Relaxed crystal structures

Sm3Ni6Sb5 (Pmmn), relaxed in r2SCAN:
{"group": "Pmmn", "origin": 2, "cell": {"a": 4.25, "b": 12.713, "c": 9.902}, "sites": [["Sm", "2a", 0.25, 0.25, 0.24], ["Sm", "4e", 0.25, 0.5792, 0.2501], ["Ni", "2b", 0.25, 0.75, 0.0049], ["Ni", "2b", 0.25, 0.75, 0.5037], ["Ni", "4e", 0.25, 0.0847, 0.9996], ["Ni", "4e", 0.25, 0.5741, 0.6121], ["Sb", "2a", 0.25, 0.25, 0.8572], ["Sb", "4e", 0.25, 0.1166, 0.513], ["Sb", "4e", 0.25, 0.5834, 0.8645]]}

ZrNi15Sb4 (P4/mmm), relaxed in r2SCAN:
{"group": "P4/mmm", "cell": {"a": 3.706, "c": 18.405}, "sites": [["Zr", "1a", 0, 0, 0], ["Ni", "1c", 0.5, 0.5, 0], ["Ni", "2e", 0, 0.5, 0.5], ["Ni", "2h", 0.5, 0.5, 0.2013], ["Ni", "2h", 0.5, 0.5, 0.3997], ["Ni", "4i", 0, 0.5, 0.1009], ["Ni", "4i", 0, 0.5, 0.3001], ["Sb", "2g", 0, 0, 0.2004], ["Sb", "2g", 0, 0, 0.4]]}

ZrNi15Sb4 (P2/c), relaxed in r2SCAN:
{"group": "P2/n", "cell": {"a": 9.99, "b": 4.526, "c": 11.313, "beta": 99.86}, "sites": [["Zr", "2e", 0.25, 0.3409, 0.25], ["Sb", "4g", 0.454, 0.3265, 0.8484], ["Sb", "4g", 0.6521, 0.3267, 0.4526], ["Ni", "2f", 0.25, 0.6788, 0.75], ["Ni", "4g", 0.4472, 0.7047, 0.3483], ["Ni", "4g", 0.6487, 0.6788, 0.9521], ["Ni", "4g", 0.0991, 0.1753, 0.0476], ["Ni", "4g", 0.2973, 0.1681, 0.6502], ["Ni", "4g", 0.503, 0.175, 0.2518], ["Ni", "4g", 0.6988, 0.1503, 0.8526], ["Ni", "4g", 0.9013, 0.1649, 0.4484]]}

PrNi3Sb2 (C2/m), relaxed in r2SCAN:
{"group": "C2/m", "cell": {"a": 16.209, "b": 4.168, "c": 9.973, "beta": 104.7}, "sites": [["Pr", "2a", 0, 0, 0], ["Pr", "4i", 0.1592, 0, 0.7053], ["Ni", "2d", 0, 0.5, 0.5], ["Ni", "4i", 0.0488, 0, 0.375], ["Ni", "4i", 0.2031, 0, 0.3568], ["Ni", "4i", 0.3451, 0, 0.0424], ["Ni", "4i", 0.3673, 0, 0.8024], ["Sb", "4i", 0.2017, 0, 0.1042], ["Sb", "4i", 0.3452, 0, 0.5413], ["Sb", "4i", 0.4799, 0, 0.2345]]}

Ni3Sb2Te2 (Cm), relaxed in r2SCAN:
{"group": "Cm", "cell": {"a": 12.323, "b": 3.946, "c": 6.732, "beta": 122.08}, "sites": [["Ni", "2a", 0, 0, 0], ["Ni", "2a", 0.2504, 0, 0.2595], ["Ni", "2a", 0.5091, 0, 0.5248], ["Sb", "2a", 0.1286, 0, 0.7982], ["Sb", "2a", 0.6227, 0, 0.2935], ["Te", "2a", 0.3835, 0, 0.7308], ["Te", "2a", 0.8833, 0, 0.2288]]}

TiNi6Sb (P4/mmm), relaxed in r2SCAN:
{"group": "P4/mmm", "cell": {"a": 3.643, "c": 7.221}, "sites": [["Ti", "1a", 0, 0, 0], ["Ni", "1c", 0.5, 0.5, 0], ["Ni", "1d", 0.5, 0.5, 0.5], ["Ni", "4i", 0, 0.5, 0.2398], ["Sb", "1b", 0, 0, 0.5]]}
